Relaxed structures: LaOI on MoTeSe

In the stack, the two sheets are strained by up to about 3% to share a cell.

The stack (I22La22Mo18O22Se18Te18), relaxed in r2SCAN+rVV10:
120
Lattice="9.1564 0 0 3.7906 20.2656 0 0 0 27.291" pbc="T T F"
Te 7.191 0.374 7.011
Te 1.297 1.501 7.009
Te 4.56 2.627 7.007
Te 7.824 3.753 7.007
Te 1.931 4.88 7.009
Te 5.194 6.007 7.01
Te 8.457 7.133 7.012
Te 2.563 8.258 7.015
Te 5.826 9.381 7.016
Te 9.089 10.503 7.013
Te 3.195 11.629 7.009
Te 6.456 12.758 7.005
Te 9.718 13.887 7.003
Te 3.825 15.016 7.005
Te 7.089 16.142 7.009
Te 10.353 17.266 7.014
Te 4.459 18.388 7.015
Te 7.721 19.513 7.014
Mo 3.257 1.125 8.849
Mo 6.52 2.254 8.849
Mo 9.784 3.38 8.849
Mo 3.893 4.503 8.849
Mo 7.158 5.627 8.85
Mo 8.42 12.381 8.843
Mo 2.527 13.506 8.839
Mo 5.788 14.637 8.843
Mo 9.049 15.764 8.85
Mo 9.152 -0.002 8.852
Mo 1.263 6.754 8.853
Mo 4.524 7.88 8.857
Mo 7.786 9.006 8.859
Mo 11.049 10.133 8.858
Mo 5.156 11.259 8.852
Mo 12.312 16.888 8.856
Mo 6.42 18.013 8.859
Mo 9.681 19.139 8.857
Se 7.189 0.385 10.446
Se 1.291 1.506 10.44
Se 4.554 2.626 10.446
Se 5.201 6 10.447
Se 6.463 12.767 10.436
Se 9.723 13.883 10.426
Se 3.823 15.002 10.436
Se 7.823 3.752 10.452
Se 1.937 4.878 10.45
Se 8.459 7.125 10.45
Se 2.561 8.256 10.457
Se 5.822 9.384 10.46
Se 9.086 10.511 10.46
Se 3.197 11.641 10.452
Se 7.086 16.131 10.453
Se 10.351 17.261 10.461
Se 4.459 18.39 10.461
Se 7.72 19.521 10.456
I 2.161 1.086 14.108
I 5.831 2.934 14.098
I 9.491 4.777 14.092
I 4.005 6.622 14.097
I 7.686 8.465 14.094
I 2.202 10.299 14.093
I 5.87 12.136 14.111
I 9.55 13.989 14.125
I 4.075 15.84 14.111
I 7.748 17.674 14.095
I 11.423 19.506 14.101
La 4.89 0.17 16
La 8.563 2.013 15.999
La 3.082 3.855 15.998
La 6.755 5.698 15.998
La 10.428 7.54 15.997
La 4.946 9.381 15.998
La 8.62 11.223 15.999
La 3.139 13.065 16
La 6.812 14.91 16.001
La 10.489 16.752 16.001
La 5.005 18.593 15.999
O 0.31 0.171 17.204
O 6.726 1.092 17.204
O 3.985 2.014 17.205
O 1.244 2.935 17.203
O 7.659 3.855 17.205
O 4.918 4.776 17.203
O 2.177 5.698 17.204
O 8.591 6.618 17.203
O 5.851 7.539 17.205
O 3.11 8.461 17.203
O 9.524 9.381 17.204
O 6.784 10.302 17.204
O 4.042 11.223 17.205
O 10.458 12.144 17.203
O 7.717 13.066 17.207
O 4.976 13.987 17.203
O 11.392 14.908 17.206
O 8.65 15.831 17.205
O 5.909 16.751 17.205
O 12.324 17.672 17.207
O 9.584 18.593 17.205
O 6.842 19.514 17.205
La 2.147 1.091 18.406
La 5.822 2.934 18.406
La 9.495 4.774 18.405
La 4.013 6.619 18.407
La 7.688 8.46 18.406
La 2.206 10.303 18.406
La 5.88 12.145 18.406
La 9.554 13.987 18.405
La 4.072 15.83 18.406
La 7.746 17.672 18.407
La 11.421 19.514 18.406
I 4.888 0.17 20.313
I 8.563 2.012 20.313
I 3.08 3.854 20.313
I 6.754 5.697 20.313
I 10.429 7.539 20.313
I 4.946 9.382 20.313
I 8.621 11.223 20.313
I 3.138 13.066 20.313
I 6.813 14.908 20.313
I 10.487 16.751 20.313
I 5.004 18.594 20.314
